Relaxed surfaces of TiNb5C4 (C2/m)

Miller indices refer to the conventional cell with roughly a = 13.7 Å, b = 3.1 Å, c = 6.3 Å, beta = 104.0°. A slab's termination, or an adsorbate's site, needn't be the most stable one. Unless it was free, the lattice is the bulk crystal's, which may come from another functional.

A (11-2) slab (16 C, 20 Nb and 4 Ti atoms), relaxed in r2SCAN:
40
Lattice="6.9972 0 0 2.8509 8.34 0 0 0 21.4971" pbc="T T F"
C 4.915 0.742 7.35
C 7.679 2.152 7.336
C 2.165 6.264 7.319
C 4.933 7.678 7.349
Ti 6.986 0.011 7.526
Nb 2.727 1.321 7.542
Nb 5.665 2.695 7.525
Nb 8.444 4.237 7.614
Nb 4.221 5.728 7.595
Nb 7.105 7.039 7.562
C 0.017 0.032 9.629
Nb 4.898 0.709 9.611
C 2.754 1.398 9.636
C 5.622 2.791 9.619
Nb 4.918 7.667 9.618
Ti 7.679 2.08 9.691
Nb 3.472 3.445 9.716
C 8.368 4.183 9.672
Nb 6.295 4.854 9.7
Nb 9.136 6.296 9.67
Nb 2.785 1.424 11.797
C 7.709 2.095 11.825
Nb 5.608 2.833 11.781
Ti 8.398 4.198 11.806
Nb 9.792 8.322 11.827
C 3.458 3.487 11.878
C 6.326 4.88 11.861
Nb 4.182 5.569 11.886
C 9.063 6.246 11.868
Nb 7.013 6.951 11.88
Nb 4.859 0.55 13.902
Nb 7.634 2.041 13.883
Nb 4.826 7.579 13.935
Nb 3.415 3.583 13.972
Nb 6.353 4.957 13.955
Ti 9.091 6.267 13.971
C 4.165 5.536 14.147
C 6.998 6.94 14.148
C 6.915 0.014 14.178
C 8.398 4.126 14.161

A (11-2) slab with H added as an adsorbate (16 C, 1 H, 20 Nb and 4 Ti atoms), relaxed in r2SCAN with the first 20 atoms held:
41
Lattice="6.9972 0 0 2.8509 8.34 0 0 0 21.4971" pbc="T T F"
C 4.915 0.742 6.1
C 7.679 2.152 6.086
C 2.165 6.264 6.069
C 4.933 7.678 6.099
Ti 6.986 0.011 6.276
Nb 2.727 1.321 6.292
Nb 5.665 2.695 6.275
Nb 4.221 5.728 6.345
Nb 7.105 7.039 6.312
Nb 8.444 4.237 6.364
C 0.017 0.032 8.379
Nb 4.898 0.709 8.361
C 2.754 1.398 8.386
Ti 7.679 2.08 8.441
C 5.622 2.791 8.369
C 8.368 4.183 8.422
Nb 6.295 4.854 8.45
Nb 9.136 6.296 8.42
Nb 4.918 7.667 8.368
Nb 3.472 3.445 8.466
Nb 2.787 1.409 10.546
Nb 5.608 2.84 10.532
C 7.708 2.092 10.571
C 3.459 3.469 10.636
Ti 8.403 4.193 10.559
C 6.324 4.879 10.611
Nb 4.17 5.564 10.64
C 9.058 6.243 10.627
Nb 7.005 6.942 10.619
Nb 9.768 8.322 10.574
Nb 7.627 2.034 12.614
Nb 4.801 7.56 12.638
Nb 6.363 4.964 12.702
Ti 9.08 6.263 12.723
Nb 4.831 0.592 12.773
Nb 3.44 3.537 12.751
C 6.898 0.018 12.924
C 1.404 4.104 12.913
C 4.167 5.515 12.894
C 6.987 6.957 12.887
H 4.141 2.088 13.849

A (11-2) slab with H added as an adsorbate (16 C, 1 H, 20 Nb and 4 Ti atoms), relaxed in r2SCAN with the first 20 atoms held:
41
Lattice="6.9972 0 0 2.8509 8.34 0 0 0 21.4971" pbc="T T F"
C 4.915 0.742 6.1
C 7.679 2.152 6.086
C 2.165 6.264 6.069
C 4.933 7.678 6.099
Ti 6.986 0.011 6.276
Nb 2.727 1.321 6.292
Nb 5.665 2.695 6.275
Nb 4.221 5.728 6.345
Nb 7.105 7.039 6.312
Nb 8.444 4.237 6.364
C 0.017 0.032 8.379
Nb 4.898 0.709 8.361
C 2.754 1.398 8.386
Ti 7.679 2.08 8.441
C 5.622 2.791 8.369
C 8.368 4.183 8.422
Nb 6.295 4.854 8.45
Nb 9.136 6.296 8.42
Nb 4.918 7.667 8.368
Nb 3.472 3.445 8.466
Nb 2.78 1.42 10.542
Nb 5.607 2.828 10.531
C 7.708 2.093 10.569
C 3.458 3.484 10.625
Ti 8.399 4.195 10.552
C 6.328 4.876 10.612
Nb 4.184 5.567 10.635
C 9.066 6.244 10.621
Nb 7.015 6.948 10.629
Nb 9.803 8.317 10.572
Nb 7.631 2.035 12.624
Nb 4.881 0.549 12.658
Nb 3.418 3.574 12.717
Nb 6.358 4.952 12.706
Ti 9.094 6.26 12.721
Nb 4.831 7.558 12.701
H 2.681 1.372 12.757
C 6.927 0 12.93
C 8.398 4.114 12.919
C 4.17 5.523 12.901
C 7.004 6.938 12.908

A (11-2) slab with N added as an adsorbate (16 C, 1 N, 20 Nb and 4 Ti atoms), relaxed in r2SCAN with the first 20 atoms held:
41
Lattice="6.9972 0 0 2.8509 8.34 0 0 0 21.4971" pbc="T T F"
C 4.915 0.742 6.1
C 7.679 2.152 6.086
C 2.165 6.264 6.069
C 4.933 7.678 6.099
Ti 6.986 0.011 6.276
Nb 2.727 1.321 6.292
Nb 5.665 2.695 6.275
Nb 4.221 5.728 6.345
Nb 7.105 7.039 6.312
Nb 8.444 4.237 6.364
C 0.017 0.032 8.379
Nb 4.898 0.709 8.361
C 2.754 1.398 8.386
Ti 7.679 2.08 8.441
C 5.622 2.791 8.369
C 8.368 4.183 8.422
Nb 6.295 4.854 8.45
Nb 9.136 6.296 8.42
Nb 4.918 7.667 8.368
Nb 3.472 3.445 8.466
Nb 5.615 2.826 10.524
Nb 2.769 1.433 10.567
C 7.702 2.099 10.6
C 3.455 3.498 10.626
Ti 8.398 4.214 10.553
C 6.336 4.873 10.615
Nb 4.198 5.568 10.641
C 9.077 6.248 10.624
Nb 7.016 6.945 10.603
Nb 9.827 8.301 10.573
Nb 4.793 0.565 12.61
Nb 0.8 1.976 12.669
Nb 3.375 3.529 12.704
Nb 6.358 4.975 12.697
Ti 9.136 6.281 12.71
Nb 4.875 7.631 12.714
C 6.916 0.022 12.909
N 2.797 1.404 12.868
C 8.382 4.144 12.88
C 4.192 5.52 12.915
C 7.026 6.924 12.869

A (11-2) slab (16 C, 20 Nb and 4 Ti atoms), relaxed in HSE06+D4 with the first 20 atoms held:
40
Lattice="6.9972 0 0 2.8509 8.34 0 0 0 21.4971" pbc="T T F"
C 4.915 0.742 6.1
C 7.679 2.152 6.086
C 2.165 6.264 6.069
C 4.933 7.678 6.099
Ti 6.986 0.011 6.276
Nb 2.727 1.321 6.292
Nb 5.665 2.695 6.275
Nb 4.221 5.728 6.345
Nb 7.105 7.039 6.312
Nb 8.444 4.237 6.364
C 0.017 0.032 8.379
Nb 4.898 0.709 8.361
C 2.754 1.398 8.386
Ti 7.679 2.08 8.441
C 5.622 2.791 8.369
C 8.368 4.183 8.422
Nb 6.295 4.854 8.45
Nb 9.136 6.296 8.42
Nb 4.918 7.667 8.368
Nb 3.472 3.445 8.466
Nb 2.781 1.441 10.516
C 7.703 2.098 10.534
Nb 5.605 2.84 10.499
Ti 8.401 4.202 10.523
Nb 9.799 8.315 10.532
C 3.455 3.494 10.59
C 6.333 4.875 10.576
Nb 4.191 5.568 10.591
C 9.074 6.239 10.577
Nb 7.027 6.938 10.572
Nb 4.872 0.527 12.52
Nb 7.638 2.027 12.559
Nb 6.362 4.969 12.643
Nb 4.837 7.56 12.593
Nb 3.412 3.605 12.656
Ti 9.103 6.27 12.657
C 6.939 0.011 12.846
C 8.397 4.123 12.838
C 4.166 5.537 12.833
C 7.01 6.933 12.815

A (11-2) slab with H added as an adsorbate (16 C, 1 H, 20 Nb and 4 Ti atoms), relaxed in HSE06+D4 with the first 20 atoms held:
41
Lattice="6.9972 0 0 2.8509 8.34 0 0 0 21.4971" pbc="T T F"
C 4.915 0.742 6.1
C 7.679 2.152 6.086
C 2.165 6.264 6.069
C 4.933 7.678 6.099
Ti 6.986 0.011 6.276
Nb 2.727 1.321 6.292
Nb 5.665 2.695 6.275
Nb 4.221 5.728 6.345
Nb 7.105 7.039 6.312
Nb 8.444 4.237 6.364
C 0.017 0.032 8.379
Nb 4.898 0.709 8.361
C 2.754 1.398 8.386
Ti 7.679 2.08 8.441
C 5.622 2.791 8.369
C 8.368 4.183 8.422
Nb 6.295 4.854 8.45
Nb 9.136 6.296 8.42
Nb 4.918 7.667 8.368
Nb 3.472 3.445 8.466
Nb 2.783 1.418 10.51
C 7.703 2.089 10.537
Nb 5.61 2.848 10.497
Ti 8.405 4.195 10.529
Nb 9.766 8.315 10.535
C 3.458 3.471 10.6
C 6.327 4.875 10.579
Nb 4.176 5.563 10.6
C 9.061 6.235 10.59
Nb 7.009 6.932 10.574
Nb 7.622 2.02 12.554
Nb 6.37 4.97 12.644
Nb 4.796 7.538 12.562
Nb 4.824 0.563 12.669
Nb 3.438 3.549 12.686
Ti 9.084 6.258 12.671
C 6.905 0.009 12.848
C 1.4 4.095 12.838
C 4.163 5.509 12.835
C 6.99 6.943 12.819
H 4.161 2.082 13.722

A (11-2) slab with N added as an adsorbate (16 C, 1 N, 20 Nb and 4 Ti atoms), relaxed in HSE06+D4 with the first 20 atoms held:
41
Lattice="6.9972 0 0 2.8509 8.34 0 0 0 21.4971" pbc="T T F"
C 4.915 0.742 6.1
C 7.679 2.152 6.086
C 2.165 6.264 6.069
C 4.933 7.678 6.099
Ti 6.986 0.011 6.276
Nb 2.727 1.321 6.292
Nb 5.665 2.695 6.275
Nb 4.221 5.728 6.345
Nb 7.105 7.039 6.312
Nb 8.444 4.237 6.364
C 0.017 0.032 8.379
Nb 4.898 0.709 8.361
C 2.754 1.398 8.386
Ti 7.679 2.08 8.441
C 5.622 2.791 8.369
C 8.368 4.183 8.422
Nb 6.295 4.854 8.45
Nb 9.136 6.296 8.42
Nb 4.918 7.667 8.368
Nb 3.472 3.445 8.466
Nb 2.76 1.458 10.53
Nb 5.614 2.838 10.491
Ti 8.397 4.221 10.521
Nb 9.82 8.29 10.53
C 7.694 2.099 10.559
C 3.449 3.509 10.588
C 6.338 4.871 10.581
Nb 4.205 5.566 10.605
C 9.078 6.244 10.584
Nb 7.016 6.934 10.557
Nb 4.772 0.555 12.512
Nb 0.803 1.958 12.604
Nb 3.358 3.536 12.642
Nb 6.357 4.982 12.637
Ti 9.135 6.286 12.646
Nb 4.873 7.621 12.631
C 6.913 0.015 12.824
N 2.794 1.396 12.789
C 8.378 4.144 12.806
C 4.186 5.519 12.849
C 7.024 6.919 12.794
